Relaxed structures from a DFT study of MoF6 adsorbed on Si-terminated tetragonal MoSi2(112) precovered with 7.3 H per nm²

They can include metastable forms and reference structures, such as a clean host or a free molecule. Learned potentials proposed many of the starting structures, and made any amorphous part.

A slab (F6H9Mo25Si60, net moment 1.7 μB), relaxed in rev-vdW-DF2 with the first 48 atoms held:
100
Lattice="12.8556 0 0 -3.222 9.6417 0 0 0 27.5" pbc="T T F"
Si 3.178 3.18 6
Si 9.606 3.18 6
Si -0.039 6.394 6
Si 6.389 6.394 6
Si 3.172 9.608 6
Si 9.6 9.608 6
Si 5.609 2.397 6.673
Si 12.036 2.397 6.673
Si 2.392 5.611 6.673
Si 8.82 5.611 6.673
Si -0.825 8.825 6.673
Si 5.603 8.825 6.673
Mo 1.581 1.583 7.321
Mo 8.009 1.583 7.321
Mo 4.793 4.797 7.321
Mo 11.22 4.797 7.321
Mo 1.576 8.011 7.321
Mo 8.004 8.011 7.321
Si 3.982 0.769 7.968
Si 10.41 0.769 7.968
Si 0.765 3.983 7.968
Si 7.193 3.983 7.968
Si 3.977 7.197 7.968
Si 10.404 7.197 7.968
Si 3.196 3.199 8.641
Si 9.624 3.199 8.641
Si -0.02 6.413 8.641
Si 6.407 6.413 8.641
Si 3.191 9.627 8.641
Si 9.619 9.627 8.641
Mo 5.597 2.385 9.289
Mo 12.024 2.385 9.289
Mo 2.38 5.599 9.289
Mo 8.808 5.599 9.289
Mo -0.836 8.813 9.289
Mo 5.591 8.813 9.289
Si 1.57 1.571 9.937
Si 7.997 1.571 9.937
Si 4.781 4.785 9.937
Si 11.209 4.785 9.937
Si 1.564 7.999 9.937
Si 7.992 7.999 9.937
Si 4 0.787 10.609
Si 10.428 0.787 10.609
Si 0.784 4.001 10.609
Si 7.212 4.001 10.609
Si 3.995 7.215 10.609
Si 10.423 7.215 10.609
Mo 3.201 3.177 11.261
Mo 9.607 3.206 11.299
Mo -0.043 6.421 11.268
Mo 6.427 6.405 11.335
Mo 3.173 9.626 11.268
Mo 9.631 9.61 11.266
Si 2.391 5.619 11.849
Si 5.612 2.372 11.877
Si 12.031 2.404 11.856
Si 8.798 5.634 11.946
Si -0.827 8.838 11.873
Si 5.623 8.802 11.916
Si 7.997 1.545 12.627
Si 4.752 4.772 12.615
Si 8.057 8.063 12.632
Si 1.581 1.563 12.727
Si -1.584 4.805 12.657
Si 1.573 8.004 12.718
Mo 10.445 0.809 13.144
Mo 0.81 4.02 13.121
Mo 3.981 7.209 13.147
Mo 4.002 0.793 13.211
Mo 7.207 3.977 13.224
Mo -2.39 7.244 13.2
Si 3.151 3.205 13.835
Si -0.002 6.355 13.843
Si 9.662 3.097 13.874
Si 6.227 6.422 13.9
Si 3.114 9.616 13.859
Si 9.594 9.56 13.864
Si -0.454 2.259 14.413
Si 5.434 2.612 14.486
Si 9.332 5.377 14.488
Si 2.419 5.68 14.452
Si -0.566 8.667 14.508
Si 5.372 9.236 14.514
H 7.908 3.068 14.602
H 6.586 4.943 14.661
H 7.322 7.175 14.665
H 3.55 0.632 14.901
H 10.177 6.931 14.915
H 8.94 5.38 15.938
H 5.478 2.561 15.986
H -0.679 8.611 16.001
H 5.397 9.14 16.019
F -0.439 2.404 16.094
F 2.208 5.426 16.119
F 2.18 2.767 16.739
F -0.464 5.096 16.708
Mo 0.863 3.946 17.363
F -0.041 2.951 18.648
F 1.726 4.949 18.665

A slab (F6H9Mo25Si60, net moment 1.5 μB), relaxed in rev-vdW-DF2 with the first 48 atoms held:
100
Lattice="12.8556 0 0 -3.222 9.6417 0 0 0 27.5" pbc="T T F"
Si 3.178 3.18 6
Si 9.606 3.18 6
Si -0.039 6.394 6
Si 6.389 6.394 6
Si 3.172 9.608 6
Si 9.6 9.608 6
Si 5.609 2.397 6.673
Si 12.036 2.397 6.673
Si 2.392 5.611 6.673
Si 8.82 5.611 6.673
Si -0.825 8.825 6.673
Si 5.603 8.825 6.673
Mo 1.581 1.583 7.321
Mo 8.009 1.583 7.321
Mo 4.793 4.797 7.321
Mo 11.22 4.797 7.321
Mo 1.576 8.011 7.321
Mo 8.004 8.011 7.321
Si 3.982 0.769 7.968
Si 10.41 0.769 7.968
Si 0.765 3.983 7.968
Si 7.193 3.983 7.968
Si 3.977 7.197 7.968
Si 10.404 7.197 7.968
Si 3.196 3.199 8.641
Si 9.624 3.199 8.641
Si -0.02 6.413 8.641
Si 6.407 6.413 8.641
Si 3.191 9.627 8.641
Si 9.619 9.627 8.641
Mo 5.597 2.385 9.289
Mo 12.024 2.385 9.289
Mo 2.38 5.599 9.289
Mo 8.808 5.599 9.289
Mo -0.836 8.813 9.289
Mo 5.591 8.813 9.289
Si 1.57 1.571 9.937
Si 7.997 1.571 9.937
Si 4.781 4.785 9.937
Si 11.209 4.785 9.937
Si 1.564 7.999 9.937
Si 7.992 7.999 9.937
Si 4 0.787 10.609
Si 10.428 0.787 10.609
Si 0.784 4.001 10.609
Si 7.212 4.001 10.609
Si 3.995 7.215 10.609
Si 10.423 7.215 10.609
Mo 9.619 3.184 11.245
Mo 3.178 3.2 11.264
Mo -0.028 6.399 11.275
Mo 6.42 6.403 11.259
Mo 3.202 9.626 11.261
Mo 9.614 9.622 11.276
Si 5.619 2.398 11.844
Si 12.005 2.407 11.908
Si 2.39 5.611 11.87
Si 8.815 5.606 11.917
Si -0.813 8.832 11.877
Si 5.623 8.819 11.88
Si 1.613 1.579 12.732
Si 8.03 1.601 12.675
Si 4.764 4.78 12.697
Si 11.246 4.759 12.715
Si 1.593 8.017 12.764
Si 8.027 7.988 12.768
Mo 4.027 0.802 13.133
Mo 4.002 7.206 13.106
Mo 10.441 0.798 13.216
Mo 0.805 4.016 13.219
Mo 7.204 4.007 13.168
Mo -2.385 7.238 13.201
Si 0.028 6.376 13.841
Si 6.337 6.446 13.802
Si -3.193 9.566 13.833
Si 3.214 3.15 13.862
Si 3.215 9.565 13.851
Si 9.421 2.933 14.236
Si 5.72 2.353 14.391
Si 9.346 5.299 14.439
Si -0.53 2.184 14.517
Si 2.611 5.536 14.485
Si -0.524 8.706 14.493
Si 5.699 8.788 14.506
H 6.708 5.008 14.662
H 10.358 0.372 14.912
H 0.426 3.717 14.913
H 10.207 6.954 14.902
H 9.054 5.417 15.905
H -0.659 2.151 16.012
F 9.03 2.603 15.955
H 2.55 5.519 15.99
H -0.64 8.703 15.995
H 5.677 8.653 15.993
F 5.707 2.369 16.102
F 7.484 0.721 17.027
F 7.205 4.294 17.072
Mo 7.489 2.514 17.517
F 8.907 2.618 18.701
F 6.231 2.393 18.887

A slab (F6H9Mo25Si60, net moment 1.6 μB), relaxed in rev-vdW-DF2 with the first 48 atoms held:
100
Lattice="12.8556 0 0 -3.222 9.6417 0 0 0 27.5" pbc="T T F"
Si 3.178 3.18 6
Si 9.606 3.18 6
Si -0.039 6.394 6
Si 6.389 6.394 6
Si 3.172 9.608 6
Si 9.6 9.608 6
Si 5.609 2.397 6.673
Si 12.036 2.397 6.673
Si 2.392 5.611 6.673
Si 8.82 5.611 6.673
Si -0.825 8.825 6.673
Si 5.603 8.825 6.673
Mo 1.581 1.583 7.321
Mo 8.009 1.583 7.321
Mo 4.793 4.797 7.321
Mo 11.22 4.797 7.321
Mo 1.576 8.011 7.321
Mo 8.004 8.011 7.321
Si 3.982 0.769 7.968
Si 10.41 0.769 7.968
Si 0.765 3.983 7.968
Si 7.193 3.983 7.968
Si 3.977 7.197 7.968
Si 10.404 7.197 7.968
Si 3.196 3.199 8.641
Si 9.624 3.199 8.641
Si -0.02 6.413 8.641
Si 6.407 6.413 8.641
Si 3.191 9.627 8.641
Si 9.619 9.627 8.641
Mo 5.597 2.385 9.289
Mo 12.024 2.385 9.289
Mo 2.38 5.599 9.289
Mo 8.808 5.599 9.289
Mo -0.836 8.813 9.289
Mo 5.591 8.813 9.289
Si 1.57 1.571 9.937
Si 7.997 1.571 9.937
Si 4.781 4.785 9.937
Si 11.209 4.785 9.937
Si 1.564 7.999 9.937
Si 7.992 7.999 9.937
Si 4 0.787 10.609
Si 10.428 0.787 10.609
Si 0.784 4.001 10.609
Si 7.212 4.001 10.609
Si 3.995 7.215 10.609
Si 10.423 7.215 10.609
Mo 3.182 3.205 11.273
Mo 9.624 3.188 11.28
Mo -0.024 6.392 11.278
Mo 6.381 6.405 11.261
Mo 3.207 9.606 11.275
Mo 9.616 9.616 11.288
Si 5.617 2.389 11.839
Si 8.742 5.692 11.827
Si 12.009 2.377 11.921
Si 2.393 5.616 11.876
Si -0.817 8.822 11.885
Si 5.632 8.81 11.883
Si 8.025 1.594 12.639
Si -1.476 4.739 12.558
Si 1.619 1.574 12.706
Si 4.785 4.786 12.696
Si 1.586 8.016 12.759
Si 8.007 7.992 12.823
Mo 4.027 0.793 13.138
Mo 10.437 0.8 13.232
Mo 0.828 4.005 13.21
Mo 7.207 3.991 13.175
Mo -2.394 7.222 13.198
Mo 3.993 7.213 13.198
Si 6.368 6.511 13.832
Si -3.176 9.55 13.85
Si 3.221 3.142 13.856
Si 0.024 6.367 13.851
Si 3.196 9.628 13.857
Si 9.511 5.004 13.957
Si 5.651 2.425 14.401
Si 9.313 2.753 14.404
Si -0.482 2.152 14.522
Si 2.619 5.482 14.503
Si -0.492 8.671 14.51
Si 5.541 8.955 14.514
H 6.79 5.107 14.647
H 9.943 6.484 14.831
H 10.47 0.26 14.894
H 0.445 3.697 14.906
H 3.703 6.981 14.914
H -0.637 2.135 16.015
H 2.512 5.431 15.998
H -0.565 8.64 16.015
H 5.54 8.808 16
F 5.637 2.485 16.11
F 8.998 2.529 16.087
F 7.328 4.411 16.943
F 7.315 0.839 17.232
Mo 7.337 2.664 17.603
F 5.998 2.78 18.888
F 8.696 2.773 18.867

A slab (F6H9Mo25Si60, net moment 1.5 μB), relaxed in rev-vdW-DF2 with the first 48 atoms held:
100
Lattice="12.8556 0 0 -3.222 9.6417 0 0 0 27.5" pbc="T T F"
Si 3.178 3.18 6
Si 9.606 3.18 6
Si -0.039 6.394 6
Si 6.389 6.394 6
Si 3.172 9.608 6
Si 9.6 9.608 6
Si 5.609 2.397 6.673
Si 12.036 2.397 6.673
Si 2.392 5.611 6.673
Si 8.82 5.611 6.673
Si -0.825 8.825 6.673
Si 5.603 8.825 6.673
Mo 1.581 1.583 7.321
Mo 8.009 1.583 7.321
Mo 4.793 4.797 7.321
Mo 11.22 4.797 7.321
Mo 1.576 8.011 7.321
Mo 8.004 8.011 7.321
Si 3.982 0.769 7.968
Si 10.41 0.769 7.968
Si 0.765 3.983 7.968
Si 7.193 3.983 7.968
Si 3.977 7.197 7.968
Si 10.404 7.197 7.968
Si 3.196 3.199 8.641
Si 9.624 3.199 8.641
Si -0.02 6.413 8.641
Si 6.407 6.413 8.641
Si 3.191 9.627 8.641
Si 9.619 9.627 8.641
Mo 5.597 2.385 9.289
Mo 12.024 2.385 9.289
Mo 2.38 5.599 9.289
Mo 8.808 5.599 9.289
Mo -0.836 8.813 9.289
Mo 5.591 8.813 9.289
Si 1.57 1.571 9.937
Si 7.997 1.571 9.937
Si 4.781 4.785 9.937
Si 11.209 4.785 9.937
Si 1.564 7.999 9.937
Si 7.992 7.999 9.937
Si 4 0.787 10.609
Si 10.428 0.787 10.609
Si 0.784 4.001 10.609
Si 7.212 4.001 10.609
Si 3.995 7.215 10.609
Si 10.423 7.215 10.609
Mo -0.045 6.407 11.236
Mo 6.412 0 11.258
Mo 3.204 3.181 11.26
Mo 9.616 3.195 11.28
Mo 6.42 6.404 11.266
Mo 9.61 9.618 11.275
Si 2.373 5.653 11.836
Si 5.601 2.404 11.885
Si 12.046 2.399 11.872
Si 8.82 5.62 11.879
Si -0.788 8.793 11.887
Si 5.607 8.835 11.87
Si 1.584 1.599 12.734
Si 8.017 1.582 12.729
Si -1.591 4.824 12.734
Si 8.015 8.005 12.747
Si 4.785 4.787 12.758
Si 1.504 7.928 12.928
Mo 0.807 4.024 13.124
Mo 4.008 7.221 13.114
Mo 4.017 0.798 13.203
Mo 10.44 0.808 13.225
Mo 7.228 4.018 13.207
Mo -2.416 7.232 13.208
Si 12.816 0.025 13.839
Si 9.645 3.197 13.84
Si 6.404 6.382 13.835
Si 3.214 9.546 13.824
Si 3.19 3.158 13.855
Si -0.073 6.338 14.071
Si 2.557 5.54 14.359
Si 5.864 2.21 14.499
Si -0.799 2.57 14.499
Si 9.017 5.528 14.506
Si 5.79 8.689 14.503
Si -0.964 9.052 14.497
H 3.812 0.395 14.9
H 10.084 0.552 14.926
H 6.902 3.711 14.908
H 10.081 7.047 14.914
F -0.314 6.173 15.864
H 5.754 2.167 15.993
H 11.999 2.496 16
H 8.888 5.486 15.999
H 5.678 8.645 15.999
H -1.025 8.977 15.992
F 2.613 5.561 16.087
F 1.519 7.844 16.688
F 0.742 4.412 17.493
Mo 1.054 6.237 17.517
F -0.309 6.824 18.63
F 2.306 6.295 18.898

A slab (F6H9Mo25Si60, net moment 0.5 μB), relaxed in rev-vdW-DF2 with the first 48 atoms held:
100
Lattice="12.8556 0 0 -3.222 9.6417 0 0 0 27.5" pbc="T T F"
Si 3.178 3.18 6
Si 9.606 3.18 6
Si -0.039 6.394 6
Si 6.389 6.394 6
Si 3.172 9.608 6
Si 9.6 9.608 6
Si 5.609 2.397 6.673
Si 12.036 2.397 6.673
Si 2.392 5.611 6.673
Si 8.82 5.611 6.673
Si -0.825 8.825 6.673
Si 5.603 8.825 6.673
Mo 1.581 1.583 7.321
Mo 8.009 1.583 7.321
Mo 4.793 4.797 7.321
Mo 11.22 4.797 7.321
Mo 1.576 8.011 7.321
Mo 8.004 8.011 7.321
Si 3.982 0.769 7.968
Si 10.41 0.769 7.968
Si 0.765 3.983 7.968
Si 7.193 3.983 7.968
Si 3.977 7.197 7.968
Si 10.404 7.197 7.968
Si 3.196 3.199 8.641
Si 9.624 3.199 8.641
Si -0.02 6.413 8.641
Si 6.407 6.413 8.641
Si 3.191 9.627 8.641
Si 9.619 9.627 8.641
Mo 5.597 2.385 9.289
Mo 12.024 2.385 9.289
Mo 2.38 5.599 9.289
Mo 8.808 5.599 9.289
Mo -0.836 8.813 9.289
Mo 5.591 8.813 9.289
Si 1.57 1.571 9.937
Si 7.997 1.571 9.937
Si 4.781 4.785 9.937
Si 11.209 4.785 9.937
Si 1.564 7.999 9.937
Si 7.992 7.999 9.937
Si 4 0.787 10.609
Si 10.428 0.787 10.609
Si 0.784 4.001 10.609
Si 7.212 4.001 10.609
Si 3.995 7.215 10.609
Si 10.423 7.215 10.609
Mo 3.183 3.21 11.268
Mo 9.636 3.182 11.261
Mo -0.007 6.396 11.262
Mo 6.394 6.423 11.267
Mo 3.205 9.61 11.264
Mo 9.608 9.636 11.263
Si 5.618 2.401 11.87
Si 12.033 2.404 11.888
Si 2.391 5.617 11.887
Si 8.83 5.613 11.87
Si -0.814 8.828 11.866
Si 5.604 8.832 11.889
Si 1.595 1.571 12.748
Si 4.81 4.788 12.747
Si 8.02 7.998 12.74
Si 8.015 1.586 12.765
Si 11.219 4.792 12.761
Si 1.58 8.012 12.759
Mo 4.012 0.792 13.122
Mo 7.222 4.009 13.122
Mo 10.437 7.218 13.12
Mo 10.452 0.8 13.204
Mo 0.798 4.016 13.207
Mo 4.01 7.231 13.211
Si -0.029 6.385 13.839
Si 9.661 9.542 13.843
Si 3.185 9.61 13.844
Si 3.236 3.127 13.851
Si 9.614 3.166 13.856
Si 6.45 6.35 13.852
Si -0.555 2.215 14.505
Si 5.768 2.322 14.486
Si 2.629 5.455 14.5
Si 8.983 5.522 14.478
Si -0.648 8.732 14.477
Si 5.832 8.687 14.511
H 10.192 0.453 14.909
H 0.461 3.731 14.909
H 3.723 6.925 14.917
H -0.617 2.134 15.996
H 5.672 2.369 15.985
H 2.497 5.424 15.993
H 8.906 5.595 15.977
H 5.705 8.645 16.002
H -0.71 8.759 15.983
F 8.408 2.034 16.233
F 10.339 3.587 17.069
F 10.367 1.024 17.639
Mo 9.153 2.413 17.938
F 7.932 3.806 18.105
F 7.949 1.223 18.704
F 9.918 2.795 19.58

A slab (H9Mo24Si60), relaxed in rev-vdW-DF2 with the first 48 atoms held:
93
Lattice="12.8556 0 0 -3.222 9.6417 0 0 0 27.5" pbc="T T F"
Si 3.178 3.18 6
Si 9.606 3.18 6
Si -0.039 6.394 6
Si 6.389 6.394 6
Si 3.172 9.608 6
Si 9.6 9.608 6
Si 5.609 2.397 6.673
Si 12.036 2.397 6.673
Si 2.392 5.611 6.673
Si 8.82 5.611 6.673
Si -0.825 8.825 6.673
Si 5.603 8.825 6.673
Mo 1.581 1.583 7.321
Mo 8.009 1.583 7.321
Mo 4.793 4.797 7.321
Mo 11.22 4.797 7.321
Mo 1.576 8.011 7.321
Mo 8.004 8.011 7.321
Si 3.982 0.769 7.968
Si 10.41 0.769 7.968
Si 0.765 3.983 7.968
Si 7.193 3.983 7.968
Si 3.977 7.197 7.968
Si 10.404 7.197 7.968
Si 3.196 3.199 8.641
Si 9.624 3.199 8.641
Si -0.02 6.413 8.641
Si 6.407 6.413 8.641
Si 3.191 9.627 8.641
Si 9.619 9.627 8.641
Mo 5.597 2.385 9.289
Mo 12.024 2.385 9.289
Mo 2.38 5.599 9.289
Mo 8.808 5.599 9.289
Mo -0.836 8.813 9.289
Mo 5.591 8.813 9.289
Si 1.57 1.571 9.937
Si 7.997 1.571 9.937
Si 4.781 4.785 9.937
Si 11.209 4.785 9.937
Si 1.564 7.999 9.937
Si 7.992 7.999 9.937
Si 4 0.787 10.609
Si 10.428 0.787 10.609
Si 0.784 4.001 10.609
Si 7.212 4.001 10.609
Si 3.995 7.215 10.609
Si 10.423 7.215 10.609
Mo 3.19 3.183 11.282
Mo 9.603 3.204 11.302
Mo -0.039 6.41 11.285
Mo 6.419 6.405 11.344
Mo 3.173 9.621 11.281
Mo 9.626 9.606 11.268
Si 2.384 5.608 11.85
Si 5.609 2.375 11.87
Si 12.029 2.401 11.859
Si 8.8 5.631 11.925
Si -0.831 8.835 11.863
Si 5.622 8.804 11.894
Si 7.997 1.551 12.617
Si 4.752 4.774 12.621
Si 8.056 8.064 12.631
Si 1.579 1.562 12.725
Si -1.593 4.809 12.65
Si 1.573 8.017 12.708
Mo 4.001 0.792 13.22
Mo 10.44 0.806 13.16
Mo 0.803 4.029 13.2
Mo 7.207 3.977 13.228
Mo -2.397 7.236 13.2
Mo 3.997 7.22 13.18
Si 3.17 3.199 13.85
Si -0.017 6.403 13.848
Si 6.338 -0.001 13.856
Si 9.647 3.11 13.862
Si 6.258 6.417 13.886
Si 9.627 9.546 13.861
Si -0.542 2.211 14.336
Si 2.413 5.725 14.348
Si 5.439 2.614 14.488
Si 9.306 5.379 14.478
Si -0.604 8.708 14.502
Si 5.368 9.224 14.505
H 7.892 3.069 14.608
H 6.586 4.935 14.664
H 7.304 7.17 14.711
H 3.611 0.637 14.924
H 10.216 6.909 14.919
H 8.929 5.387 15.935
H 5.496 2.536 15.989
H -0.736 8.654 15.996
H 5.407 9.094 16.01
